Relaxed structures from a DFT study of Pt(CH2)(CH3)(cod) adsorbed on Si-terminated PtSi(011) (axes b < a < c)

They can include metastable forms and reference structures, such as a clean host or a free molecule. Learned potentials proposed many of the starting structures, and made any amorphous part.

A slab (C10H17Pt49Si48), relaxed in rev-vdW-DF2 with the first 48 atoms held:
124
Lattice="13.2958 0 0 -5.9615 11.8844 0 0 0 27.5" pbc="T T F"
Si 6.135 1.099 6
Si 12.101 1.52 6
Si 1.321 4.07 6
Si 7.286 4.491 6
Si -3.494 7.041 6
Si 2.472 7.462 6
Si 4.988 10.012 6
Si -2.342 10.433 6
Pt 3.877 0.831 6.859
Pt 8.06 2.352 6.859
Pt -0.938 3.802 6.859
Pt 3.245 5.323 6.859
Pt 7.544 6.773 6.859
Pt -1.569 8.294 6.859
Pt 2.729 9.744 6.859
Pt 6.912 11.265 6.859
Pt 10.164 0.376 7.21
Pt 1.167 1.826 7.21
Pt 5.35 3.347 7.21
Pt 9.648 4.797 7.21
Pt 0.535 6.318 7.21
Pt 4.834 7.768 7.21
Pt -4.279 9.289 7.21
Pt 0.019 10.739 7.21
Si 7.906 0.108 8.069
Si 10.422 2.658 8.069
Si 3.091 3.079 8.069
Si 5.607 5.629 8.069
Si -1.723 6.051 8.069
Si 0.793 8.601 8.069
Si 6.758 9.022 8.069
Si -4.021 11.572 8.069
Si 4.608 0.151 9.099
Si 7.124 2.701 9.099
Si -0.206 3.122 9.099
Si 2.31 5.672 9.099
Si 8.275 6.093 9.099
Si -2.505 8.643 9.099
Si 3.461 9.065 9.099
Si 5.977 11.615 9.099
Pt 0.567 0.984 9.958
Pt 4.866 2.433 9.958
Pt 9.049 3.955 9.958
Pt 0.051 5.405 9.958
Pt 4.234 6.926 9.958
Pt 8.533 8.376 9.958
Pt -0.58 9.897 9.958
Pt 3.719 11.347 9.958
Pt 6.37 4.954 10.227
Pt 6.95 0.468 10.258
Pt 11.179 1.967 10.261
Pt 2.132 3.432 10.263
Pt -2.677 6.411 10.263
Pt 1.548 7.912 10.253
Pt 5.799 9.382 10.285
Pt -3.271 10.879 10.263
Si 2.843 1.29 11.13
Si 8.951 1.628 11.117
Si -1.966 4.267 11.116
Si 4.096 4.646 11.093
Si 6.515 7.246 11.125
Si -0.691 7.589 11.104
Si 1.701 10.211 11.118
Si 7.796 10.549 11.131
Si -0.41 1.202 12.301
Si 5.55 1.619 12.296
Si 8.076 4.181 12.267
Si 0.719 4.587 12.29
Si 3.235 7.153 12.303
Si 9.193 7.597 12.282
Si -1.582 10.154 12.287
Si 4.403 10.523 12.304
Pt 5.736 3.947 12.861
Pt 10.557 0.958 13.037
Pt 10.024 5.403 13.037
Pt 0.884 6.916 12.996
Pt 1.557 2.403 13.121
Pt 5.197 8.316 13.136
Pt -3.893 9.9 13.05
Pt 0.409 11.333 13.051
Pt 3.594 0.453 13.233
Pt 7.861 1.883 13.2
Pt -1.23 3.379 13.194
Pt 2.988 4.883 13.224
Pt 7.261 6.369 13.201
Pt -1.804 7.851 13.186
Pt 2.432 9.33 13.202
Pt 6.692 10.783 13.221
Si 3.875 2.814 14.126
Si -1.02 5.687 14.116
Si 5.022 5.963 14.139
Si 0.137 9.085 14.145
Si 1.299 0.157 14.164
Si 9.79 3.13 14.161
Si 7.507 8.641 14.185
Si 2.691 11.619 14.174
H 2.801 7.596 15.375
C 4.428 3.102 15.875
H 5.498 2.884 15.993
H 6.749 4.625 16.128
H 0.573 5.15 16.191
Pt 4.043 5.204 16.159
C 2.823 7.151 16.375
H 0.714 7.45 16.413
H 3.864 2.527 16.626
H 4.83 7.821 16.581
C 6.129 5.202 16.824
H 6.528 6.221 16.906
H 2.033 3.477 17.017
C 1.471 6.925 17.02
C 1.07 5.447 17.13
C 4.025 7.264 17.075
C 2.222 4.502 17.347
H 6.113 4.712 17.806
H 0.313 5.305 17.926
H 1.459 7.415 18.007
C 3.283 4.708 18.24
H 3.872 3.832 18.524
C 4.181 7.096 18.567
H 5.251 6.959 18.782
H 3.889 8.039 19.068
C 3.388 5.912 19.161
H 2.376 6.234 19.445
H 3.879 5.597 20.094

A slab (C10H17Pt49Si48), relaxed in rev-vdW-DF2 with the first 48 atoms held:
124
Lattice="13.2958 0 0 -5.9615 11.8844 0 0 0 27.5" pbc="T T F"
Si 6.135 1.099 6
Si 12.101 1.52 6
Si 1.321 4.07 6
Si 7.286 4.491 6
Si -3.494 7.041 6
Si 2.472 7.462 6
Si 4.988 10.012 6
Si -2.342 10.433 6
Pt 3.877 0.831 6.859
Pt 8.06 2.352 6.859
Pt -0.938 3.802 6.859
Pt 3.245 5.323 6.859
Pt 7.544 6.773 6.859
Pt -1.569 8.294 6.859
Pt 2.729 9.744 6.859
Pt 6.912 11.265 6.859
Pt 10.164 0.376 7.21
Pt 1.167 1.826 7.21
Pt 5.35 3.347 7.21
Pt 9.648 4.797 7.21
Pt 0.535 6.318 7.21
Pt 4.834 7.768 7.21
Pt -4.279 9.289 7.21
Pt 0.019 10.739 7.21
Si 7.906 0.108 8.069
Si 10.422 2.658 8.069
Si 3.091 3.079 8.069
Si 5.607 5.629 8.069
Si -1.723 6.051 8.069
Si 0.793 8.601 8.069
Si 6.758 9.022 8.069
Si -4.021 11.572 8.069
Si 4.608 0.151 9.099
Si 7.124 2.701 9.099
Si -0.206 3.122 9.099
Si 2.31 5.672 9.099
Si 8.275 6.093 9.099
Si -2.505 8.643 9.099
Si 3.461 9.065 9.099
Si 5.977 11.615 9.099
Pt 0.567 0.984 9.958
Pt 4.866 2.433 9.958
Pt 9.049 3.955 9.958
Pt 0.051 5.405 9.958
Pt 4.234 6.926 9.958
Pt 8.533 8.376 9.958
Pt -0.58 9.897 9.958
Pt 3.719 11.347 9.958
Pt 6.953 0.471 10.262
Pt 11.177 1.966 10.257
Pt 2.131 3.438 10.299
Pt 6.36 4.942 10.251
Pt -2.676 6.416 10.266
Pt 1.548 7.911 10.267
Pt 5.8 9.385 10.26
Pt -3.269 10.885 10.259
Si 2.874 1.295 11.104
Si 8.947 1.637 11.118
Si -1.966 4.271 11.108
Si 4.125 4.623 11.12
Si 6.514 7.243 11.122
Si -0.684 7.582 11.116
Si 1.694 10.214 11.126
Si 7.787 10.555 11.092
Si -0.412 1.233 12.301
Si 5.54 1.64 12.294
Si 8.067 4.19 12.283
Si 0.744 4.594 12.286
Si 3.238 7.168 12.294
Si 9.19 7.575 12.29
Si -1.564 10.145 12.281
Si 4.372 10.559 12.284
Pt 10.549 0.977 13.041
Pt 5.739 3.968 12.999
Pt 10.035 5.402 13.045
Pt 0.911 6.911 13.041
Pt 5.21 8.375 13.038
Pt -3.9 9.884 13.011
Pt 1.569 2.434 13.126
Pt 0.412 11.342 13.059
Pt 3.594 0.429 13.196
Pt 7.847 1.896 13.2
Pt -1.232 3.399 13.184
Pt 3.037 4.892 13.224
Pt 7.249 6.363 13.197
Pt -1.795 7.855 13.19
Pt 2.426 9.334 13.204
Pt 6.684 10.786 13.19
Si 1.272 0.076 14.073
Si 3.887 2.758 14.148
Si -1.006 5.698 14.131
Si 9.78 3.143 14.159
Si 4.973 6.121 14.155
Si 7.482 8.638 14.191
Si 0.148 9.081 14.172
Si 2.679 11.63 14.181
H -0.529 2.222 15.586
Pt 2.466 1.131 15.75
H 0.823 3.783 15.846
H 12.136 0.629 15.925
C 4.273 2.344 15.89
H 5.177 1.741 16.036
H -1.82 11.017 16.194
C -0.691 1.504 16.405
H 4.184 3.144 16.637
H 1.253 5.2 16.767
C 0.747 4.226 16.855
C -2.495 11.554 16.871
C 0.609 1.044 17.02
H 10.585 1.838 17.067
C -0.684 4.489 17.261
H -3.251 10.873 17.284
H 0.582 0.01 17.381
C 11.601 2.118 17.399
H -0.927 5.545 17.423
C -1.671 3.616 17.53
C 1.578 1.871 17.646
H 4.038 0.158 17.67
C 1.548 3.362 17.845
H 2.592 3.716 17.873
H 10.681 4.046 17.881
H 2.192 1.37 18.404
H 11.709 1.648 18.395
H 1.164 3.54 18.869

A slab (C10H17Pt49Si48), relaxed in rev-vdW-DF2 with the first 48 atoms held:
124
Lattice="13.2958 0 0 -5.9615 11.8844 0 0 0 27.5" pbc="T T F"
Si 6.135 1.099 6
Si 12.101 1.52 6
Si 1.321 4.07 6
Si 7.286 4.491 6
Si -3.494 7.041 6
Si 2.472 7.462 6
Si 4.988 10.012 6
Si -2.342 10.433 6
Pt 3.877 0.831 6.859
Pt 8.06 2.352 6.859
Pt -0.938 3.802 6.859
Pt 3.245 5.323 6.859
Pt 7.544 6.773 6.859
Pt -1.569 8.294 6.859
Pt 2.729 9.744 6.859
Pt 6.912 11.265 6.859
Pt 10.164 0.376 7.21
Pt 1.167 1.826 7.21
Pt 5.35 3.347 7.21
Pt 9.648 4.797 7.21
Pt 0.535 6.318 7.21
Pt 4.834 7.768 7.21
Pt -4.279 9.289 7.21
Pt 0.019 10.739 7.21
Si 7.906 0.108 8.069
Si 10.422 2.658 8.069
Si 3.091 3.079 8.069
Si 5.607 5.629 8.069
Si -1.723 6.051 8.069
Si 0.793 8.601 8.069
Si 6.758 9.022 8.069
Si -4.021 11.572 8.069
Si 4.608 0.151 9.099
Si 7.124 2.701 9.099
Si -0.206 3.122 9.099
Si 2.31 5.672 9.099
Si 8.275 6.093 9.099
Si -2.505 8.643 9.099
Si 3.461 9.065 9.099
Si 5.977 11.615 9.099
Pt 0.567 0.984 9.958
Pt 4.866 2.433 9.958
Pt 9.049 3.955 9.958
Pt 0.051 5.405 9.958
Pt 4.234 6.926 9.958
Pt 8.533 8.376 9.958
Pt -0.58 9.897 9.958
Pt 3.719 11.347 9.958
Pt 6.96 0.484 10.244
Pt 11.171 1.967 10.272
Pt 2.136 3.446 10.263
Pt 6.358 4.939 10.266
Pt -2.681 6.413 10.261
Pt 1.539 7.901 10.251
Pt 5.805 9.388 10.258
Pt -3.269 10.879 10.257
Si 2.835 1.302 11.119
Si 8.94 1.644 11.136
Si -1.973 4.271 11.125
Si 4.125 4.612 11.122
Si 6.516 7.242 11.113
Si -0.7 7.582 11.117
Si 1.739 10.202 11.098
Si 7.797 10.552 11.114
Si -0.462 1.227 12.294
Si 5.518 1.66 12.273
Si 8.049 4.189 12.289
Si 0.692 4.618 12.295
Si 3.215 7.158 12.291
Si 9.2 7.597 12.292
Si -1.608 10.152 12.295
Si 4.372 10.562 12.295
Pt 0.396 11.35 12.909
Pt 1.522 2.436 13.042
Pt 5.721 3.954 13.048
Pt 10.018 5.416 13.04
Pt 5.217 8.354 13.011
Pt 10.505 0.963 13.084
Pt 0.869 6.927 13.069
Pt -3.917 9.9 13.057
Pt 3.555 0.441 13.201
Pt 7.83 1.904 13.226
Pt -1.263 3.39 13.214
Pt 3.001 4.877 13.197
Pt 7.247 6.364 13.193
Pt -1.783 7.874 13.225
Pt 2.465 9.32 13.217
Pt 6.682 10.813 13.189
Si -1.015 5.689 14.146
Si 4.962 6.106 14.147
Si 0.202 9.164 14.109
Si 1.275 0.18 14.174
Si 3.8 2.729 14.16
Si 9.755 3.156 14.167
Si 7.476 8.655 14.169
Si 2.538 11.608 14.206
H 5.072 10.928 15.251
H 1.63 7.364 15.938
C 0.388 9.649 15.893
Pt 2.497 9.967 16.038
H -0.137 10.594 16.103
H 5.008 8.78 16.201
H 3.365 7.351 16.312
C 4.666 10.867 16.265
H 11.214 1.016 16.479
C 2.411 7.846 16.538
H 8.984 1.596 16.576
H 0.083 8.882 16.617
C 4.626 9.598 16.823
C 10.637 0.275 17.056
H 7.133 0.231 17.201
C 9.242 0.865 17.359
C 2.17 11.73 17.431
H 2.173 7.735 17.606
H 11.196 0.107 17.99
C 2.249 10.531 18.175
H 9.274 1.438 18.306
C 4.516 9.315 18.301
H 4.28 8.249 18.429
H 1.301 10.065 18.459
H 5.509 9.466 18.765
C 3.455 10.169 19.029
H 3.909 11.097 19.411
H 3.107 9.617 19.915

A slab (C10H17Pt49Si48), relaxed in rev-vdW-DF2 with the first 48 atoms held:
124
Lattice="13.2958 0 0 -5.9615 11.8844 0 0 0 27.5" pbc="T T F"
Si 6.135 1.099 6
Si 12.101 1.52 6
Si 1.321 4.07 6
Si 7.286 4.491 6
Si -3.494 7.041 6
Si 2.472 7.462 6
Si 4.988 10.012 6
Si -2.342 10.433 6
Pt 3.877 0.831 6.859
Pt 8.06 2.352 6.859
Pt -0.938 3.802 6.859
Pt 3.245 5.323 6.859
Pt 7.544 6.773 6.859
Pt -1.569 8.294 6.859
Pt 2.729 9.744 6.859
Pt 6.912 11.265 6.859
Pt 10.164 0.376 7.21
Pt 1.167 1.826 7.21
Pt 5.35 3.347 7.21
Pt 9.648 4.797 7.21
Pt 0.535 6.318 7.21
Pt 4.834 7.768 7.21
Pt -4.279 9.289 7.21
Pt 0.019 10.739 7.21
Si 7.906 0.108 8.069
Si 10.422 2.658 8.069
Si 3.091 3.079 8.069
Si 5.607 5.629 8.069
Si -1.723 6.051 8.069
Si 0.793 8.601 8.069
Si 6.758 9.022 8.069
Si -4.021 11.572 8.069
Si 4.608 0.151 9.099
Si 7.124 2.701 9.099
Si -0.206 3.122 9.099
Si 2.31 5.672 9.099
Si 8.275 6.093 9.099
Si -2.505 8.643 9.099
Si 3.461 9.065 9.099
Si 5.977 11.615 9.099
Pt 0.567 0.984 9.958
Pt 4.866 2.433 9.958
Pt 9.049 3.955 9.958
Pt 0.051 5.405 9.958
Pt 4.234 6.926 9.958
Pt 8.533 8.376 9.958
Pt -0.58 9.897 9.958
Pt 3.719 11.347 9.958
Pt 6.941 0.472 10.248
Pt 2.124 3.416 10.231
Pt 11.173 1.967 10.261
Pt 6.404 4.939 10.253
Pt -2.682 6.417 10.261
Pt 1.53 7.914 10.286
Pt 5.799 9.374 10.287
Pt -3.266 10.887 10.271
Si 4.144 4.616 10.962
Si 8.938 1.634 11.118
Si -1.986 4.267 11.093
Si 6.51 7.245 11.14
Si -0.727 7.62 11.119
Si 1.699 10.224 11.116
Si 7.799 10.549 11.135
Si 2.851 1.287 11.169
Si -0.439 1.189 12.294
Si 5.499 1.641 12.324
Si 8.036 4.19 12.285
Si 0.613 4.616 12.258
Si 3.194 7.191 12.264
Si 9.18 7.633 12.3
Si -1.607 10.184 12.338
Si 4.396 10.528 12.302
Pt 5.695 3.959 12.939
Pt 2.924 4.875 12.915
Pt 10.532 0.967 13.025
Pt 1.524 2.407 13.031
Pt 9.977 5.425 13.017
Pt 0.391 11.359 13.036
Pt 0.866 6.95 13.061
Pt 5.156 8.294 13.147
Pt -3.9 9.939 13.088
Pt 7.821 1.9 13.186
Pt -1.304 3.368 13.188
Pt 7.234 6.393 13.234
Pt -1.812 7.873 13.236
Pt 2.435 9.359 13.205
Pt 6.668 10.768 13.215
Pt 3.584 0.522 13.341
Si -1.106 5.62 14.071
Si 4.921 5.924 14.103
Si 2.681 11.639 14.149
Si 1.263 0.188 14.186
Si 3.783 2.995 14.197
Si 9.734 3.128 14.196
Si 7.485 8.653 14.192
Si 0.161 9.134 14.162
H 1.557 4.664 15.114
H 2.403 6.588 15.278
H 0.599 3.35 15.725
Pt -0.414 7.013 15.779
C 4.195 5.464 15.86
H 3.694 7.525 15.947
C 3.814 3.925 15.968
C -0.158 9.168 15.965
C 1.235 4.186 16.052
C 3.14 6.581 16.096
H -1.079 9.671 16.282
H 4.644 3.438 16.509
H 5.024 5.633 16.572
H -2.823 7.668 16.625
H 0.695 9.428 16.608
C 2.51 3.643 16.749
C 0.388 5.151 16.84
H 2.415 2.552 16.881
C -1.978 7.21 17.154
H -0.508 4.725 17.303
C 0.913 6.322 17.444
C 2.37 6.729 17.425
H -2.248 6.209 17.515
H 2.415 7.788 17.729
H 2.6 4.056 17.768
H -1.656 7.853 17.983
H 2.881 6.18 18.24
H 0.378 6.693 18.324
